Relaxed crystal structures

BaLaCrTiO6 (F-43m), relaxed in r2SCAN+U:
{"group": "F-43m", "cell": {"a": 7.878}, "sites": [["Ba", "4a", 0, 0, 0], ["La", "4b", 0.5, 0.5, 0.5], ["Cr", "4c", 0.25, 0.25, 0.25], ["Ti", "4d", 0.75, 0.75, 0.75], ["O", "24g", 0.5016, 0.25, 0.25]]}

LaCrO3 (R-3c), relaxed in r2SCAN+U:
{"group": "R-3c", "cell": {"a": 5.534, "c": 13.298}, "sites": [["La", "6a", 0, 0, 0.25], ["Cr", "6b", 0, 0, 0], ["O", "18e", 0.5621, 0, 0.25]]}

CrO(OH) (Pmn21), relaxed in r2SCAN+U:
{"group": "Pmn2_1", "cell": {"a": 2.957, "b": 4.337, "c": 4.88}, "sites": [["Cr", "2a", 0, 0.2655, 0], ["O", "2a", 0, 0.4885, 0.35], ["O", "2a", 0, 0.0115, 0.6455], ["H", "2a", 0, 0.2022, 0.519]]}

CrSbO4 (I41md), relaxed in r2SCAN+U:
{"group": "I4_1md", "cell": {"a": 6.512, "c": 6.127}, "sites": [["Cr", "4a", 0, 0, 0], ["Sb", "4a", 0, 0, 0.5126], ["O", "8b", 0, 0.3045, 0.0048], ["O", "8b", 0, 0.3083, 0.5085]]}

Cr2O(PO4) (C2/c), relaxed in r2SCAN+U:
{"group": "C2/c", "cell": {"a": 7.836, "b": 7.391, "c": 7.363, "beta": 125.37}, "sites": [["Cr", "4a", 0, 0, 0], ["Cr", "4c", 0.25, 0.25, 0], ["P", "4e", 0, 0.3736, 0.25], ["O", "4e", 0, 0.8923, 0.25], ["O", "8f", -0.0067, 0.2572, 0.0753], ["O", "8f", 0.811, 0.5043, 0.1522]]}

NiCrO(PO4) (C2/c), relaxed in r2SCAN+U:
{"group": "C2/c", "cell": {"a": 7.511, "b": 7.53, "c": 7.146, "beta": 122.08}, "sites": [["Cr", "4a", 0, 0, 0], ["Ni", "4c", 0.25, 0.25, 0], ["P", "4e", 0, 0.372, 0.25], ["O", "4e", 0, 0.8868, 0.25], ["O", "8f", 0.0376, 0.2522, 0.1003], ["O", "8f", 0.8087, 0.4947, 0.1257]]}

FeCrO(PO4) (C2/c), relaxed in r2SCAN+U:
{"group": "C2/c", "cell": {"a": 7.577, "b": 7.609, "c": 7.264, "beta": 122.52}, "sites": [["Cr", "4a", 0, 0, 0], ["Fe", "4c", 0.25, 0.25, 0], ["P", "4e", 0, 0.3681, 0.25], ["O", "4e", 0, 0.8899, 0.25], ["O", "8f", 0.0283, 0.2503, 0.0962], ["O", "8f", 0.8093, 0.4906, 0.1331]]}

CoCrO(PO4) (C2/c), relaxed in r2SCAN+U:
{"group": "C2/c", "cell": {"a": 7.574, "b": 7.554, "c": 7.159, "beta": 122.32}, "sites": [["Cr", "4a", 0, 0, 0], ["Co", "4c", 0.25, 0.25, 0], ["P", "4e", 0, 0.3713, 0.25], ["O", "4e", 0, 0.8913, 0.25], ["O", "8f", 0.0286, 0.2527, 0.094], ["O", "8f", 0.8093, 0.4943, 0.1312]]}

CuCrO(PO4) (C2/c), relaxed in PBE+U:
{"group": "C2/c", "cell": {"a": 7.931, "b": 7.354, "c": 7.417, "beta": 126.13}, "sites": [["Cr", "4a", 0, 0, 0], ["Cu", "4c", 0.25, 0.25, 0], ["P", "4e", 0, 0.3766, 0.25], ["O", "4e", 0, 0.889, 0.25], ["O", "8f", -0.0039, 0.2594, 0.0762], ["O", "8f", 0.8097, 0.5093, 0.149]]}

MnCrO(PO4) (C2/c), relaxed in r2SCAN+U:
{"group": "C2/c", "cell": {"a": 7.62, "b": 7.701, "c": 7.237, "beta": 122.49}, "sites": [["Cr", "4a", 0, 0, 0], ["Mn", "4c", 0.25, 0.25, 0], ["P", "4e", 0, 0.366, 0.25], ["O", "4e", 0, 0.8991, 0.25], ["O", "8f", 0.0213, 0.2494, 0.0904], ["O", "8f", 0.8102, 0.4874, 0.1379]]}

CrAsO4 (I41md), relaxed in r2SCAN+U:
{"group": "I4_1md", "cell": {"a": 6.277, "c": 5.844}, "sites": [["Cr", "4a", 0, 0, 0], ["As", "4a", 0, 0, 0.5172], ["O", "8b", 0, 0.3093, -0.0086], ["O", "8b", 0, 0.3096, 0.5235]]}

CrAsO4 (I41md), relaxed in HSE06:
{"group": "I4_1md", "cell": {"a": 6.256, "c": 5.817}, "sites": [["Cr", "4a", 0, 0, 0], ["As", "4a", 0, 0, 0.517], ["O", "8b", 0, 0.3096, -0.0091], ["O", "8b", 0, 0.3098, 0.5243]]}
